Relaxed surfaces of Ga4Te11Zn9 (Pmm2)

Miller indices refer to the conventional cell with roughly a = 4.3 Å, b = 12.8 Å, c = 12.1 Å. A slab's termination, or an adsorbate's site, needn't be the most stable one. Unless it was free, the lattice is the bulk crystal's, which may come from another functional.

A (010) slab (4 Ga, 11 Te and 9 Zn atoms), relaxed in r2SCAN+rVV10 with the first 8 atoms held:
24
Lattice="4.3118 0 0 0 12.109 0 0 0 25.0849" pbc="T T F"
Ga 0 1.332 11.187
Te 2.156 9.092 11.427
Te 2.156 3.025 11.5
Zn 0 7.594 11.455
Te 0 0.041 13.603
Zn 2.156 4.582 13.637
Te 0 6.086 13.618
Zn 2.156 10.61 13.575
Te 2.156 3.13 7.017
Te 2.156 9.198 7.024
Zn 0 8.011 7.729
Ga 0 1.674 7.833
Ga 2.156 10.821 9.229
Zn 2.156 4.481 9.27
Ga 0 11.848 9.307
Te 0 6 9.355
Te 2.156 9.08 15.72
Te 2.156 3.022 15.757
Zn 0 7.543 15.844
Zn 0 1.49 15.852
Zn 2.156 5.012 17.397
Zn 2.156 11.051 17.376
Te 0 0.148 18.107
Te 0 6.227 18.116

A (010) slab (4 Ga, 11 Te and 9 Zn atoms), relaxed in r2SCAN+rVV10 with the first 8 atoms held:
24
Lattice="4.3118 0 0 0 12.109 0 0 0 25.0312" pbc="T T F"
Te 2.156 3.025 11.395
Zn 0 7.594 11.44
Te 2.156 9.092 11.468
Ga 0 1.332 11.708
Zn 2.156 4.523 13.58
Te 0 6.039 13.58
Ga 2.156 10.857 13.58
Ga 0 11.885 13.58
Te 2.156 3.165 6.91
Te 2.156 9.259 6.968
Zn 0 1.971 7.653
Zn 0 8.039 7.681
Zn 2.156 4.509 9.162
Te 0 0.009 9.32
Te 0 6.037 9.305
Zn 2.156 10.553 9.253
Ga 0 1.263 15.519
Te 2.156 2.99 15.739
Te 2.156 9.038 15.661
Zn 0 7.518 15.817
Zn 2.156 11.011 17.323
Zn 2.156 4.987 17.382
Te 0 0.173 18.019
Te 0 6.195 18.093

A (100) slab (12 Ga, 33 Te and 27 Zn atoms), relaxed in r2SCAN+rVV10 with the first 24 atoms held:
72
Lattice="12.109 0 0 0 12.8997 0 0 0 25.0394" pbc="T T F"
Zn 4.523 0 11.442
Ga 10.857 0 11.442
Te 9.092 2.112 11.442
Te 3.025 2.185 11.442
Zn 4.582 4.321 11.442
Zn 10.61 4.26 11.442
Te 3.046 6.45 11.442
Te 9.134 6.45 11.442
Zn 4.582 8.578 11.442
Zn 10.61 8.64 11.442
Te 3.025 10.715 11.442
Te 9.092 10.788 11.442
Te 6.039 0 13.598
Ga 11.885 0 13.598
Ga 1.332 1.872 13.598
Zn 7.594 2.14 13.598
Te 0.041 4.287 13.598
Te 6.086 4.303 13.598
Zn 1.543 6.45 13.598
Zn 7.615 6.45 13.598
Te 0.041 8.612 13.598
Te 6.086 8.596 13.598
Zn 7.594 10.76 13.598
Ga 1.332 11.028 13.598
Te 8.956 2.096 6.945
Te 2.925 6.45 6.916
Te 9.003 6.45 6.944
Te 8.956 10.804 6.945
Te 2.909 2.178 7.006
Te 2.909 10.721 7.006
Zn 4.117 0 7.691
Ga 10.443 0 7.674
Zn 4.156 4.33 7.686
Zn 10.181 4.262 7.65
Zn 4.156 8.569 7.686
Zn 10.181 8.638 7.65
Ga 1.415 1.949 9.237
Zn 7.651 2.137 9.24
Zn 1.637 6.45 9.203
Zn 7.688 6.45 9.222
Zn 7.651 10.763 9.24
Ga 1.415 10.951 9.237
Te 6.093 0 9.322
Te 0.068 4.302 9.297
Te 6.134 4.307 9.311
Te 0.068 8.598 9.297
Te 6.134 8.593 9.311
Ga 0.009 0 9.368
Te 9.156 2.085 15.709
Te 3 2.171 15.711
Te 3.088 6.45 15.708
Te 9.166 6.45 15.713
Te 3 10.729 15.711
Te 9.156 10.815 15.709
Zn 4.523 0 15.797
Zn 4.603 4.288 15.821
Zn 10.657 4.254 15.838
Zn 4.603 8.612 15.821
Zn 10.657 8.645 15.838
Ga 11.054 0 15.913
Zn 7.154 2.136 17.33
Zn 1.081 6.45 17.346
Zn 7.156 6.45 17.337
Zn 7.154 10.764 17.33
Ga 0.9 1.729 17.534
Ga 0.9 11.171 17.534
Te 5.894 0 18.039
Te 12.044 4.259 18.047
Te 12.044 8.641 18.047
Te 5.949 4.293 18.067
Te 5.949 8.606 18.067
Ga 11.449 0 18.537

A (134) slab (20 Ga, 55 Te and 45 Zn atoms), relaxed in r2SCAN+rVV10 with the first 24 atoms held:
120
Lattice="18.2105 0 0 -6.075 17.2284 0 0 0 23.3004" pbc="T T F"
Ga 10.739 2.004 11.423
Ga 3.935 14.337 11.532
Te 0.064 0.038 11.711
Zn 6.655 0.734 11.682
Te 4.122 1.48 11.728
Te 8.17 2.907 11.714
Zn 14.697 3.617 11.678
Te 12.153 4.356 11.707
Zn 0.555 5.068 11.714
Te -1.994 5.771 11.68
Zn 4.573 6.516 11.722
Te 2.042 7.232 11.717
Zn 8.657 7.935 11.712
Te 6.127 8.662 11.726
Zn 12.697 9.385 11.731
Te 10.167 10.086 11.704
Zn -1.455 10.801 11.704
Te -3.991 11.527 11.715
Te 0.071 12.937 11.679
Ga 6.295 13.768 11.701
Zn 10.702 15.106 11.71
Te 8.153 15.807 11.672
Zn -3.474 16.554 11.724
Ga 2.741 12.297 11.877
Ga 12.783 9.01 6.736
Te 0.016 0.131 7.2
Te 4.005 1.595 7.212
Te 8.003 3.045 7.183
Te 2.027 7.336 7.234
Te 10.152 10.225 7.193
Te 14.121 11.572 7.206
Te 0.018 13.081 7.217
Te 4.037 14.513 7.198
Te -1.992 5.902 7.253
Te 6.043 8.79 7.266
Te 8.128 15.936 7.279
Ga 12.095 4.057 7.514
Ga 14.505 4.041 7.815
Zn 6.416 1.14 7.937
Ga 10.406 2.331 7.857
Zn 8.515 8.429 7.89
Zn -1.666 11.24 7.874
Zn 0.462 5.456 7.977
Zn 4.456 6.909 7.981
Zn 2.435 12.645 7.965
Zn 6.454 14.062 7.961
Zn 10.573 15.487 7.975
Zn -3.632 16.914 7.953
Ga 11.092 0.631 9.446
Ga 11.802 5.717 9.366
Zn 9.738 11.418 9.431
Zn -4.478 12.82 9.421
Ga 13.466 0.092 9.458
Zn -0.351 1.38 9.465
Te 15.297 2.146 9.544
Zn 3.644 2.843 9.496
Zn 7.691 4.314 9.503
Te 9.195 6.495 9.538
Zn 15.636 7.216 9.528
Te 13.138 7.999 9.525
Zn 1.543 8.609 9.493
Te -0.995 9.346 9.541
Zn 5.614 10.07 9.518
Zn -0.456 14.331 9.468
Te 1.079 16.505 9.538
Te 1.101 3.581 9.598
Te 5.145 5.026 9.605
Te 3.064 10.775 9.616
Te 7.171 12.224 9.624
Te 11.208 13.619 9.602
Te -2.996 15.058 9.602
Ga 3.726 15.788 9.589
Ga 3.611 15.643 13.571
Ga 2.979 10.64 13.691
Te 11.148 0.753 13.801
Te 15.213 2.141 13.788
Te 1.035 3.623 13.845
Te 9.139 6.478 13.849
Te 13.223 7.895 13.846
Te -0.886 9.301 13.834
Te 7.138 12.212 13.785
Te 11.204 13.661 13.849
Zn -0.437 1.439 13.919
Zn 3.615 2.942 13.916
Zn 7.534 4.346 13.926
Te 5.022 5.163 13.93
Zn -2.442 7.177 13.912
Zn 9.701 11.479 13.917
Zn -4.458 12.912 13.936
Zn -0.414 14.342 13.877
Te -2.954 15.092 13.857
Te 1.06 16.558 13.853
Zn 7.622 17.202 13.887
Zn 11.666 5.766 13.974
Ga 5.329 10.083 13.964
Ga 1.789 8.544 14.129
Ga 2.535 12.367 15.33
Zn 10.472 2.652 15.439
Zn 14.577 4.018 15.438
Zn -1.542 11.218 15.43
Zn 6.435 14.094 15.411
Zn 6.444 1.22 15.48
Zn 8.565 8.43 15.461
Zn 12.62 9.804 15.467
Zn 10.505 15.537 15.463
Zn -3.644 16.985 15.467
Ga 0.642 5.578 15.725
Ga 2.795 6.871 15.789
Te 3.966 14.575 16.043
Te 6.144 8.828 16.128
Te 0.087 13.101 16.146
Te -0.014 0.177 16.18
Te 4.016 1.647 16.185
Te 8.06 3.086 16.185
Te 12.154 4.447 16.19
Te -1.992 5.87 16.157
Te 10.2 10.267 16.188
Te -3.962 11.657 16.189
Te 8.053 15.959 16.152
Ga 5.145 6.171 16.741

A (001) slab (8 Ga, 22 Te and 18 Zn atoms), relaxed in r2SCAN+rVV10 with the first 18 atoms held:
48
Lattice="8.6235 0 0 4.3118 12.8997 0 0 0 26.39" pbc="T T F"
Ga 0 0 11.421
Ga 4.312 0 11.421
Te 4.312 4.287 11.686
Te 8.624 4.287 11.686
Te 4.312 8.612 11.686
Te 8.624 8.612 11.686
Ga 4.312 1.872 12.977
Ga 8.624 1.872 12.977
Ga 4.312 11.028 12.977
Ga 8.624 11.028 12.977
Zn 4.312 6.45 13.188
Zn 8.624 6.45 13.188
Te 2.156 2.185 14.67
Te 6.468 2.185 14.67
Te 2.156 6.45 14.691
Te 6.468 6.45 14.691
Te 6.468 10.715 14.67
Te 10.779 10.715 14.67
Te 1.878 2.129 8.538
Te 6.746 2.129 8.538
Zn 8.624 6.45 8.488
Te 6.746 10.77 8.538
Te 10.501 10.77 8.538
Zn 4.312 2.006 8.588
Te 2.433 6.45 8.584
Te 6.19 6.45 8.584
Zn 4.312 10.893 8.588
Zn 2.157 4.261 10.114
Zn 6.467 4.261 10.114
Zn 6.467 8.639 10.114
Zn 10.78 8.639 10.114
Ga 2.156 0 10.357
Ga 6.468 0 10.357
Zn 2.156 0 16.174
Zn 6.468 0 16.174
Zn 2.149 4.322 16.251
Zn 6.474 4.322 16.251
Zn 6.474 8.578 16.251
Zn 10.773 8.578 16.251
Te 4.312 0.283 17.755
Te 4.312 4.015 17.821
Te 8.624 4.585 17.842
Te 8.624 8.315 17.842
Te 4.312 8.885 17.821
Te 4.312 12.616 17.755
Zn 8.624 2.15 17.864
Zn 4.312 6.45 17.917
Zn 8.624 10.75 17.864

A (010) slab (8 Ga, 22 Te and 18 Zn atoms), relaxed in r2SCAN+rVV10:
48
Lattice="4.3118 0 0 0 24.218 0 0 0 27.1597" pbc="T T F"
Te 2.156 15.257 6.908
Te 2.156 21.392 7.012
Zn 0 14.109 7.668
Zn 0 20.222 7.734
Te 0 5.925 9.024
Te 0 0.175 9.136
Zn 2.156 16.693 9.125
Te 0 12.035 9.235
Zn 2.156 22.862 9.237
Te 0 18.173 9.336
Zn 2.156 4.732 9.799
Zn 2.156 10.763 9.863
Zn 0 7.294 11.248
Te 2.156 15.09 11.29
Te 2.156 21.205 11.419
Te 2.156 2.826 11.536
Te 2.156 8.829 11.487
Zn 0 19.706 11.53
Ga 0 1.071 11.594
Ga 0 13.443 11.808
Zn 2.156 16.531 13.522
Zn 2.156 4.422 13.638
Te 0 5.949 13.552
Ga 2.156 10.727 13.572
Ga 0 11.759 13.581
Te 0 18.058 13.608
Ga 2.156 22.836 13.588
Ga 0 23.868 13.578
Ga 0 1.334 15.351
Zn 0 7.597 15.629
Ga 0 13.18 15.566
Te 2.156 14.935 15.624
Te 2.156 9.096 15.74
Te 2.156 20.938 15.673
Te 2.156 2.981 15.87
Zn 0 19.403 15.912
Zn 2.156 22.872 17.297
Zn 2.156 16.841 17.36
Te 0 6.064 17.823
Zn 2.156 10.753 17.922
Te 0 24.144 17.925
Zn 2.156 4.584 18.034
Te 0 12.284 18.023
Te 0 18.034 18.136
Zn 0 8.113 19.425
Zn 0 2 19.492
Te 2.156 9.283 20.148
Te 2.156 3.148 20.251

A (100) slab (24 Ga, 66 Te and 54 Zn atoms), relaxed in r2SCAN+rVV10:
144
Lattice="12.8997 0 0 0 24.218 0 0 0 27.1953" pbc="T T F"
Te 6.45 9.17 6.925
Te 6.45 3.035 6.968
Te 2.106 3.06 6.985
Te 10.793 3.06 6.985
Te 2.176 9.182 7.021
Te 10.724 9.182 7.021
Ga 0 1.604 7.747
Zn 4.292 1.857 7.75
Zn 8.607 1.857 7.75
Zn 0 8.001 7.736
Zn 4.345 7.964 7.719
Zn 8.555 7.964 7.719
Ga 1.741 21.949 8.827
Ga 11.159 21.949 8.827
Te 4.31 12.185 9.069
Te 8.59 12.185 9.069
Te 4.314 18.297 9.111
Te 8.585 18.297 9.111
Zn 2.145 4.449 9.216
Zn 6.45 4.414 9.202
Zn 10.755 4.449 9.216
Zn 6.45 10.636 9.15
Ga 2.1 10.747 9.209
Ga 10.799 10.747 9.209
Te 0 18.352 9.153
Te 0 5.988 9.336
Te 4.306 5.957 9.333
Te 8.593 5.957 9.333
Ga 0 23.965 9.308
Te 4.102 24.023 9.304
Te 8.798 24.023 9.304
Ga 0 11.921 9.668
Zn 6.45 23.092 9.828
Zn 2.155 17.119 9.855
Zn 6.45 17.054 9.866
Zn 10.745 17.119 9.855
Te 6.45 9.058 11.335
Zn 4.279 13.477 11.312
Zn 8.62 13.477 11.312
Ga 0 1.172 11.379
Te 2.124 2.939 11.385
Te 6.45 2.889 11.388
Te 10.776 2.939 11.385
Te 2.199 9.049 11.412
Te 10.701 9.049 11.412
Zn 4.273 19.592 11.399
Zn 8.627 19.592 11.399
Zn 4.257 1.396 11.457
Zn 8.642 1.396 11.457
Zn 4.348 7.495 11.492
Zn 8.551 7.495 11.492
Zn 0 7.564 11.468
Ga 0 13.506 11.476
Te 6.45 15.019 11.46
Te 2.161 15.112 11.477
Te 10.739 15.112 11.477
Zn 0 19.604 11.491
Te 2.148 21.144 11.537
Te 6.45 21.122 11.513
Te 10.752 21.144 11.537
Zn 6.45 4.396 13.547
Zn 2.158 4.466 13.515
Zn 10.742 4.466 13.515
Zn 6.45 10.5 13.506
Te 4.294 12.031 13.546
Te 8.605 12.031 13.546
Ga 0 0.164 13.61
Te 0 5.979 13.558
Te 4.326 5.966 13.615
Te 8.573 5.966 13.615
Ga 1.893 10.732 13.555
Ga 11.007 10.732 13.555
Ga 0 12.273 13.585
Zn 6.45 16.505 13.649
Te 0 18.088 13.637
Te 4.326 18.075 13.58
Te 8.573 18.075 13.58
Ga 1.893 22.841 13.641
Ga 11.007 22.841 13.641
Te 4.294 24.14 13.65
Te 8.605 24.14 13.65
Zn 2.158 16.575 13.681
Zn 10.742 16.575 13.681
Zn 6.45 22.609 13.69
Ga 0 1.397 15.719
Te 6.45 2.91 15.736
Te 2.161 3.003 15.719
Te 10.739 3.003 15.719
Zn 0 7.495 15.704
Te 2.148 9.035 15.658
Te 6.45 9.013 15.682
Te 10.752 9.035 15.658
Zn 4.257 13.505 15.738
Zn 8.642 13.505 15.738
Zn 4.348 19.604 15.704
Zn 8.551 19.604 15.704
Zn 0 19.673 15.728
Zn 4.273 7.483 15.796
Zn 8.627 7.483 15.796
Ga 0 13.281 15.816
Te 2.124 15.048 15.81
Te 6.45 14.998 15.807
Te 10.776 15.048 15.81
Te 2.199 21.158 15.783
Te 10.701 21.158 15.783
Zn 4.279 1.368 15.883
Zn 8.62 1.368 15.883
Te 6.45 21.167 15.86
Zn 6.45 4.945 17.329
Zn 2.155 5.01 17.34
Zn 10.745 5.01 17.34
Zn 6.45 10.983 17.368
Ga 0 24.03 17.527
Ga 0 11.856 17.888
Te 4.102 11.914 17.891
Te 8.798 11.914 17.891
Te 0 18.097 17.859
Te 4.306 18.066 17.862
Te 8.593 18.066 17.862
Te 0 6.243 18.042
Zn 6.45 16.523 17.994
Zn 2.145 16.559 17.979
Zn 10.755 16.559 17.979
Zn 6.45 22.745 18.045
Ga 2.1 22.856 17.986
Ga 10.799 22.856 17.986
Te 4.31 0.076 18.126
Te 8.59 0.076 18.126
Te 4.314 6.188 18.084
Te 8.585 6.188 18.084
Ga 1.741 9.84 18.368
Ga 11.159 9.84 18.368
Ga 0 13.713 19.448
Zn 4.292 13.966 19.445
Zn 8.607 13.966 19.445
Zn 0 20.11 19.459
Zn 4.345 20.073 19.477
Zn 8.555 20.073 19.477
Te 6.45 15.144 20.228
Te 2.106 15.169 20.21
Te 10.793 15.169 20.21
Te 2.176 21.291 20.174
Te 10.724 21.291 20.174
Te 6.45 21.279 20.271
